Relaxed surfaces of MgOs2O6 (Pnn2)

Miller indices refer to the conventional cell with roughly a = 4.6 Å, b = 5.1 Å, c = 8.3 Å. A slab's termination, or an adsorbate's site, needn't be the most stable one. Unless it was free, the lattice is the bulk crystal's, which may come from another functional.

A (101) slab (6 Mg, 36 O and 12 Os atoms), relaxed in r2SCAN with the first 18 atoms held:
54
Lattice="5.2455 0 0 0 9.7272 0 0 0 25.6806" pbc="T T F"
O 0.936 3.079 11.244
O 1.687 7.942 11.244
O 3.543 4.205 11.941
O 4.325 9.069 11.941
Os 2.623 2.461 12.043
Os 0 7.325 12.043
O 1.854 0.751 12.468
O 0.768 5.614 12.468
Os 0 3.871 12.8
Os 2.623 8.735 12.8
O 4.31 2.137 12.998
O 3.559 7 12.998
Mg 0 0.417 13.557
O 1.702 3.339 13.553
Mg 2.623 5.281 13.557
O 0.921 8.203 13.553
O 4.477 4.557 14.436
O 3.391 9.421 14.436
O 1.606 0.452 7.279
O 1.016 5.315 7.279
O 4.33 1.495 7.886
O 3.538 6.359 7.886
Os 2.566 4.669 8.196
Os 0.056 9.532 8.196
O 1.88 2.926 8.404
O 0.743 7.79 8.404
Os 2.63 1.185 8.713
Os 5.238 6.049 8.713
O 4.358 4.277 8.879
O 3.51 9.14 8.879
O 0.921 0.707 9.614
Mg 5.214 2.596 9.557
O 1.702 5.571 9.614
Mg 2.654 7.459 9.557
O 3.398 1.867 10.375
O 4.47 6.731 10.375
O 0.935 0.931 15.281
O 1.688 5.794 15.281
O 3.555 2.043 15.869
O 4.313 6.907 15.869
Os 2.598 0.334 16.072
Os 0.025 5.198 16.072
O 0.817 3.478 16.542
O 1.806 8.342 16.542
Os 5.204 1.765 16.907
Os 2.664 6.628 16.907
O 4.318 0.014 17.025
O 3.55 4.878 17.025
Mg 2.674 3.118 17.361
Mg 5.194 7.981 17.361
O 1.694 1.231 17.605
O 0.929 6.094 17.605
O 4.34 2.437 18.337
O 3.528 7.301 18.337

A (101) slab (6 Mg, 36 O and 12 Os atoms, net moment 1.8 μB), relaxed in r2SCAN with the first 18 atoms held:
54
Lattice="5.2455 0 0 0 9.7272 0 0 0 25.6806" pbc="T T F"
O 0.936 3.079 11.244
O 1.687 7.942 11.244
O 3.543 4.205 11.941
O 4.325 9.069 11.941
Os 2.623 2.461 12.043
Os 0 7.325 12.043
O 1.854 0.751 12.468
O 0.768 5.614 12.468
Os 0 3.871 12.8
Os 2.623 8.735 12.8
O 4.31 2.137 12.998
O 3.559 7 12.998
Mg 0 0.417 13.557
O 1.702 3.339 13.553
Mg 2.623 5.281 13.557
O 0.921 8.203 13.553
O 4.477 4.557 14.436
O 3.391 9.421 14.436
O 1.658 0.435 7.137
O 0.965 5.299 7.137
O 4.362 1.481 8.001
O 3.506 6.345 8.001
Os 2.397 4.743 8.339
Os 0.226 9.606 8.339
O 1.792 2.938 8.483
O 0.83 7.801 8.483
Os 2.561 1.117 8.709
Os 0.061 5.981 8.709
O 4.229 4.279 8.866
O 3.639 9.142 8.866
Mg 5.14 2.633 9.584
Mg 2.728 7.497 9.584
O 0.899 0.75 9.849
O 1.723 5.614 9.849
O 3.386 1.857 10.368
O 4.482 6.72 10.368
O 0.933 0.929 15.288
O 1.69 5.792 15.288
O 3.558 2.04 15.873
O 4.31 6.904 15.873
Os 2.6 0.332 16.067
Os 0.022 5.196 16.067
O 0.816 3.475 16.545
O 1.807 8.339 16.545
Os 5.206 1.763 16.912
Os 2.662 6.626 16.912
O 4.321 0.014 17.03
O 3.548 4.878 17.03
Mg 2.674 3.117 17.36
Mg 5.194 7.98 17.36
O 1.696 1.23 17.606
O 0.927 6.094 17.606
O 4.341 2.432 18.341
O 3.527 7.296 18.341

A (100) slab (6 Mg, 36 O and 12 Os atoms, net moment 4 μB), relaxed in r2SCAN:
54
Lattice="5.2455 0 0 0 8.5697 0 0 0 28.2526" pbc="T T F"
O 4.819 2.247 6.966
O 1.764 3.696 7.378
O 4.432 4.991 7.627
Os 0.01 3.3 8.201
Os 2.657 4.797 8.53
Mg 5.108 6.389 8.976
O 3.761 3.507 9.416
O 0.932 4.836 9.364
O 0.872 2.153 9.52
O 3.216 6.366 9.546
O 0.884 7.933 9.622
O 3.524 0.64 9.726
Os 5.216 0.814 10.657
Mg 2.593 2.374 10.693
Os 2.558 7.771 10.669
O 1.663 0.709 11.595
O 4.292 7.927 11.643
O 4.472 2.188 11.772
O 1.785 6.493 11.88
O 1.667 3.661 11.983
O 4.291 4.996 12.048
Os 5.216 3.501 12.964
Os 2.586 5.106 12.971
Mg 5.201 6.715 12.995
O 0.886 4.983 13.889
O 3.529 3.67 13.956
O 3.355 6.484 14.093
O 0.732 2.199 14.16
O 0.907 7.955 14.297
O 3.509 0.698 14.364
Os 5.209 0.821 15.282
Mg 2.579 2.43 15.257
Os 2.593 7.786 15.288
O 1.668 0.711 16.204
O 4.29 7.946 16.27
O 4.408 2.209 16.373
O 1.849 6.473 16.481
O 1.67 3.642 16.609
O 4.286 4.994 16.658
Os 5.181 3.486 17.583
Os 2.593 5.099 17.595
Mg 5.216 6.659 17.56
O 0.901 4.925 18.526
O 3.507 3.648 18.63
O 0.593 2.081 18.707
O 3.495 6.438 18.733
O 1.139 7.792 18.837
O 3.555 0.551 18.889
Mg 2.486 2.104 19.277
Os 0.034 0.512 19.723
Os 2.632 7.585 20.052
O 1.809 0.707 20.626
O 4.386 7.98 20.875
O 2.197 6.532 21.287

A (101) slab (6 Mg, 36 O and 12 Os atoms, net moment 4 μB), relaxed in r2SCAN with the first 20 atoms held:
54
Lattice="5.2455 0 0 0 9.7272 0 0 0 26.543" pbc="T T F"
O 3.391 1.871 11.244
O 4.477 6.734 11.244
O 0.936 3.079 12.107
O 1.687 7.942 12.107
O 3.543 4.205 12.803
O 4.325 9.069 12.803
Os 2.623 2.461 12.905
Os 0 7.325 12.905
O 1.854 0.751 13.33
O 0.768 5.614 13.33
Os 0 3.871 13.662
Os 2.623 8.735 13.662
O 4.31 2.137 13.861
O 3.559 7 13.861
Mg 0 0.417 14.419
O 1.702 3.339 14.415
Mg 2.623 5.281 14.419
O 0.921 8.203 14.415
O 4.477 4.557 15.299
O 3.391 9.421 15.299
O 2.966 4.221 7.113
O 0.839 5.284 8.072
O 1.567 0.478 8.173
Os 2.63 4.618 8.698
O 4.3 1.51 8.758
O 3.476 6.406 8.774
Os 0.034 9.548 9.096
O 1.777 2.985 9.331
O 0.698 7.796 9.252
Os 5.233 6.019 9.548
Os 2.61 1.237 9.589
O 4.214 4.308 9.773
O 3.5 9.158 9.756
O 1.675 5.503 10.332
Mg 5.221 2.69 10.38
Mg 2.629 7.376 10.401
O 0.891 0.735 10.494
O 1.55 5.731 15.933
O 0.907 0.915 16.154
O 3.507 2.049 16.73
Os 2.582 0.346 16.932
O 4.041 6.949 16.924
Os 5.175 5.243 17.015
O 0.818 3.541 17.454
Os 2.273 6.447 17.492
O 1.797 8.329 17.48
Os 5.182 1.825 17.756
O 3.385 4.87 17.844
O 4.249 0.042 17.969
Mg 5.179 8.107 18.023
Mg 2.632 3.077 18.256
O 1.65 1.23 18.474
O 0.645 6.24 18.644
O 4.307 2.497 19.204

A (110) slab (6 Mg, 36 O and 12 Os atoms), relaxed in r2SCAN with the first 18 atoms held:
54
Lattice="6.978 0 0 0 8.5697 0 0 0 23.8463" pbc="T T F"
O 4.238 6.43 10.649
O 4.444 3.617 10.668
O 4.175 0.654 10.952
Mg 2.88 2.367 11.033
Os 6.369 3.451 11.033
Mg 6.369 6.652 11.033
Os 2.88 7.736 11.033
O 1.584 0.654 11.113
O 1.315 3.617 11.397
O 1.521 6.43 11.416
O 6.457 4.939 12.328
O 6.166 2.145 12.429
O 6.211 7.902 12.631
Os 4.851 0.767 12.762
Os 1.362 5.052 12.762
O 3.491 7.902 12.893
O 3.537 2.145 13.095
O 3.245 4.939 13.197
O 0.362 6.897 6.426
O 4.764 0.016 6.895
O 0.12 0.87 7.485
O 0.755 3.655 7.516
Mg 3.289 7.374 7.536
Os 6.263 7.671 7.47
Mg 6.09 2.578 7.72
O 4.947 6.339 7.83
O 4.436 3.613 7.884
Os 2.444 3.705 8.06
O 2.731 5.543 8.08
O 2.345 2.03 8.878
O 2.363 7.986 9.144
Os 4.413 5.064 9.225
Os 0.95 0.786 9.297
O 6.599 7.849 9.346
O 6.593 2.124 9.672
O 6.276 4.943 9.769
O 1.204 6.434 14.121
O 1.383 3.659 14.187
Mg 6.848 2.373 14.289
Os 3.306 3.406 14.531
Mg 3.358 6.603 14.494
Os 6.863 7.791 14.526
O 5.553 0.677 14.569
O 1.14 0.835 14.571
O 5.306 3.444 14.945
O 5.443 6.51 14.905
O 3.062 2.041 15.769
O 3.588 4.935 15.754
Os 5.519 4.994 16.024
O 3.256 7.86 16.098
Os 2.041 0.555 16.242
O 0.523 7.894 16.294
O 6.178 4.882 17.553
O 1.7 1.068 17.836

A (102) slab (8 Mg, 48 O and 16 Os atoms), relaxed in r2SCAN with the first 26 atoms held:
72
Lattice="5.2455 0 0 0 12.5758 0 0 0 26.6152" pbc="T T F"
Os 0 6.508 11.12
O 1.702 2.248 11.264
O 4.325 8.191 11.585
Mg 2.623 4.085 11.894
O 3.559 5.892 11.92
O 0.936 11.953 12.131
Os 2.623 7.598 12.291
O 4.477 3.116 12.493
O 1.854 9.355 12.539
Os 2.623 11.112 12.688
O 0.921 6.852 12.832
O 3.543 0.219 13.153
Mg 0 8.689 13.462
O 4.31 10.496 13.488
O 1.687 3.981 13.699
Os 0 12.202 13.859
O 0.768 1.383 14.107
O 3.391 7.72 14.061
Os 0 3.14 14.256
O 1.702 11.456 14.4
O 4.325 4.823 14.721
Mg 2.623 0.717 15.03
O 3.559 2.524 15.056
O 0.936 8.585 15.267
Os 2.623 4.23 15.427
O 4.477 12.324 15.629
O 4.993 4.933 6.977
O 1.63 10.811 7.314
O 2.221 6.268 7.414
Os 0.479 6.34 7.746
O 3.226 1.94 7.788
Mg 4.542 3.341 7.94
O 0.859 8.208 8.132
Os 0.226 9.963 8.297
O 3.648 9.294 8.573
O 4.309 11.549 8.587
Mg 2.829 7.526 8.878
O 0.88 2.734 8.994
Os 2.515 10.932 9.075
O 4.555 6.494 9.277
O 1.757 0.104 9.423
Os 2.571 1.829 9.486
O 3.577 3.587 9.852
O 0.889 10.239 10.049
O 4.253 1.295 10.378
Mg 5.142 12.088 10.422
O 1.715 7.323 10.561
Os 0.002 2.959 10.748
O 3.363 11.075 10.904
O 0.773 4.737 10.971
O 1.857 5.976 15.703
Os 2.596 7.776 15.818
O 0.926 3.485 15.979
O 3.526 9.464 16.184
Mg 0.003 5.39 16.536
O 4.287 7.135 16.645
O 1.671 0.683 16.813
Os 5.193 8.844 17.062
O 3.448 4.36 17.236
O 0.779 10.601 17.28
Os 5.224 12.362 17.427
O 1.685 8.124 17.564
O 4.311 1.436 17.811
Mg 2.651 9.97 17.956
O 3.517 11.805 18.23
Os 2.594 0.956 18.438
O 0.881 5.185 18.359
O 4.316 9.058 18.643
Os 2.447 4.517 18.822
O 1.011 0.056 19.028
O 2.296 2.7 19.113
O 3.161 5.386 20.086
